Relaxed point defects in LaCaScSi2 (P4/mbm)

Each is one defect in a periodic cell, named by the atoms that it adds and removes. Nearby atoms may have rearranged, and its site needn't be the most stable one. Unless it was free, the lattice is the bulk crystal's, which may come from another functional.

One Ca vacancy (Ca11La12Sc12Si24, net moment 1.8 μB), relaxed in r2SCAN:
59
Lattice="7.3374 -7.3374 0 -7.3374 14.6749 9.2233 -22.0123 22.0123 27.67" pbc="T T T"
Sc 3.69 -3.673 2.413
Sc -0.004 0.021 2.413
Ca 2.353 1.258 4.61
Ca -1.191 2.478 4.612
Ca -2.411 6.021 4.61
Sc -0.001 0.014 6.812
Sc -3.655 3.668 6.812
Si -4.532 6.475 6.904
Si -2.809 8.197 6.865
Si 0.842 2.798 6.955
Si -0.871 4.511 6.955
La -1.313 2.356 9.238
La -2.355 6.033 9.21
La -4.973 8.651 9.21
La -6.024 12.32 9.251
Si -4.522 6.484 11.533
Si -2.802 8.205 11.533
Si -6.47 10.149 11.538
Si -8.194 11.873 11.538
Sc -3.664 3.675 11.651
Sc -7.331 7.342 11.651
Ca -4.934 8.634 13.837
Ca -8.608 9.735 13.836
Ca -6.053 12.29 13.837
Ca -9.71 13.409 13.837
Sc -7.335 7.349 16.02
Sc -10.994 11.009 16.02
Si -6.475 10.149 16.149
Si -8.194 11.868 16.149
Si -11.861 13.82 16.134
Si -10.141 15.54 16.135
La -8.644 9.699 18.489
La -9.695 13.36 18.451
La -12.321 15.986 18.451
La -13.367 19.651 18.465
Si -10.136 15.545 20.744
Si -11.847 13.834 20.752
Si -13.825 17.461 20.786
Si -15.557 19.194 20.786
Ca -12.242 15.954 23.058
Ca -15.963 17.056 23.056
Ca -13.393 19.625 23.06
Ca -17.064 20.777 23.058
Si -13.827 17.455 25.326
Si -15.563 19.191 25.326
Si -19.171 21.185 25.373
Si -17.459 22.897 25.382
La -16.001 17.017 27.612
La -20.715 26.979 27.62
La -17.025 20.71 27.68
La -19.646 23.331 27.68
Si -21.179 24.805 29.921
Si -22.889 26.514 29.921
Si -19.197 21.159 29.99
Si -17.474 22.882 30.022
Sc -18.459 25.738 30.125
Sc -21.955 29.234 30.125
Sc -21.952 29.237 34.433
Sc -25.794 33.079 34.433

One La vacancy (Ca12La11Sc12Si24, net moment 1.8 μB), relaxed in r2SCAN:
59
Lattice="7.3374 -7.3374 0 -7.3374 14.6749 9.2233 -22.0123 22.0123 27.67" pbc="T T T"
Sc 3.693 -3.667 2.423
Sc 0.002 0.025 2.423
Ca 2.385 1.279 4.618
Ca -1.284 2.385 4.627
Ca -2.39 6.053 4.618
Si 0.877 2.821 6.928
Si -0.848 4.545 6.928
Si -4.516 6.49 6.925
Si -2.786 8.22 6.898
La -1.315 2.354 9.211
La -2.345 6.05 9.227
La -4.956 8.661 9.227
La -6.018 12.326 9.252
Si -4.517 6.489 11.512
Si -2.793 8.213 11.529
Si -6.481 10.144 11.533
Si -8.2 11.863 11.533
Ca -4.976 8.607 13.841
Ca -6.059 12.284 13.84
Ca -9.737 13.368 13.841
Ca -8.631 9.712 13.877
Si -6.476 10.141 16.147
Si -8.203 11.868 16.147
Si -11.863 13.818 16.093
Sc -7.347 14.662 16.05
Si -10.144 15.538 16.124
Sc -11.019 18.334 16.05
La -8.654 9.69 18.424
La -9.772 13.342 18.432
La -12.339 15.909 18.432
La -13.367 19.651 18.441
Si -13.819 17.467 20.728
Si -15.552 19.2 20.728
Si -11.855 13.826 20.816
Si -10.136 15.545 20.767
Sc -11.004 18.33 20.817
Sc -14.688 22.015 20.817
Ca -15.962 17.057 22.994
Ca -13.401 19.617 23.001
Ca -12.271 15.982 23.051
Ca -17.036 20.747 23.051
Si -13.857 17.433 25.248
Si -15.585 19.161 25.248
Sc -14.666 14.718 25.338
Sc -18.301 18.352 25.338
Sc -14.618 21.882 25.345
Sc -18.474 25.738 25.345
Si -19.196 21.16 25.368
Si -17.484 22.872 25.379
La -15.858 17.161 27.703
La -16.98 20.717 27.672
La -19.639 23.376 27.672
Sc -18.48 25.753 29.912
Sc -21.941 29.213 29.912
Si -19.191 21.165 29.964
Si -17.477 22.879 29.983
Si -21.158 24.803 30.083
Si -22.89 26.536 30.083
Ca -20.735 26.959 32.33

One Sc vacancy (Ca12La12Sc11Si24, net moment 0.8 μB), relaxed in r2SCAN:
59
Lattice="7.3374 -7.3374 0 -7.3374 14.6749 9.2233 -22.0123 22.0123 27.67" pbc="T T T"
Sc 3.672 -3.665 2.436
Ca -1.223 2.329 4.505
Sc -3.66 3.691 6.77
Sc 0.009 0.01 6.92
Si 0.856 2.823 6.902
Si -0.862 4.541 6.919
Si -4.523 6.478 6.897
Si -2.803 8.204 6.922
La -1.337 2.361 9.204
La -4.987 8.673 9.211
La -2.331 6.052 9.314
La -6.075 12.378 9.339
Si -4.57 6.469 11.537
Si -2.991 8.275 11.528
Si -6.485 10.131 11.542
Si -8.31 11.689 11.526
Sc -7.34 7.341 11.621
Ca -6.106 12.366 13.719
Ca -9.669 13.437 13.721
Ca -4.976 8.628 13.834
Ca -8.632 9.708 13.84
Si -6.473 10.163 16.115
Si -8.189 11.889 16.095
Si -11.851 13.816 16.111
Si -10.131 15.527 16.09
La -8.655 9.711 18.43
La -12.316 15.988 18.428
La -13.347 19.643 18.449
La -9.694 13.366 18.456
Si -13.823 17.474 20.747
Si -11.854 13.811 20.756
Si -10.161 15.541 20.755
Si -15.526 19.206 20.751
Sc -11.003 11.029 20.87
Sc -11.009 18.321 20.878
Ca -12.297 15.941 23.056
Ca -15.955 17.056 23.06
Ca -13.402 19.619 23.063
Ca -17.064 20.734 23.071
Sc -18.349 25.678 25.241
Sc -14.679 22.003 25.269
Si -13.811 17.46 25.376
Si -15.541 19.166 25.38
Si -19.222 21.15 25.386
Si -17.508 22.879 25.381
La -17.02 20.682 27.648
La -20.68 26.999 27.641
La -15.938 16.965 27.791
La -19.69 23.295 27.78
Si -19.018 21.077 29.973
Si -17.438 22.885 29.982
Si -21.04 25.007 29.976
Si -22.867 26.561 29.991
Sc -22.011 29.345 30.064
Ca -19.662 23.265 32.191
Ca -20.719 26.98 32.291
Ca -24.375 28.07 32.284
Sc -22.015 29.351 34.486
Sc -25.685 33.003 34.499

One Si vacancy (Ca12La12Sc12Si23, net moment 1 μB), relaxed in r2SCAN:
59
Lattice="7.3374 -7.3374 0 -7.3374 14.6749 9.2233 -22.0123 22.0123 27.67" pbc="T T T"
Sc 3.675 -3.671 2.425
Sc -0.003 0.006 2.425
Ca 2.367 1.266 4.623
Ca -1.293 2.376 4.615
Ca -2.403 6.036 4.623
Sc 0.004 -0.003 6.817
Sc -3.671 3.673 6.817
Si 0.861 2.808 6.911
Si -0.861 4.529 6.911
Si -4.531 6.476 6.921
Si -2.808 8.198 6.907
La -1.303 2.366 9.243
La -2.351 6.032 9.235
La -4.974 8.655 9.235
La -6.024 12.32 9.215
Si -4.523 6.483 11.54
Si -2.803 8.203 11.537
Si -6.449 10.177 11.534
Si -8.166 11.895 11.534
Ca -4.953 8.624 13.833
Ca -8.605 9.739 13.83
Ca -6.05 12.294 13.839
Ca -9.72 13.391 13.833
Sc -7.336 7.343 16.028
Sc -11.001 11.008 16.028
Si -6.469 10.15 16.167
Si -8.194 11.875 16.167
Si -11.866 13.815 16.171
Si -10.153 15.528 16.162
La -8.649 9.694 18.432
La -9.704 13.372 18.463
La -12.309 15.977 18.463
La -13.355 19.664 18.48
Si -10.089 15.592 20.791
Si -13.824 17.466 20.752
Si -15.552 19.195 20.752
Sc -10.967 18.294 20.88
Sc -14.725 22.052 20.88
Ca -12.269 15.986 23.043
Ca -13.381 19.637 23.039
Ca -17.033 20.75 23.043
Ca -15.955 17.063 23.067
Si -13.812 17.483 25.343
Si -15.535 19.206 25.343
Si -19.202 21.154 25.31
Si -17.485 22.871 25.356
La -17.044 20.681 27.646
La -19.675 23.312 27.646
La -20.728 26.966 27.623
La -15.991 17.028 27.654
Si -19.22 21.136 29.97
Si -17.514 22.842 29.977
Si -21.141 24.832 29.965
Si -22.861 26.552 29.965
Sc -18.313 25.515 30.07
Sc -22.178 29.38 30.07
Ca -20.772 26.922 32.29
Sc -22.013 29.344 34.442
Sc -25.687 33.018 34.442
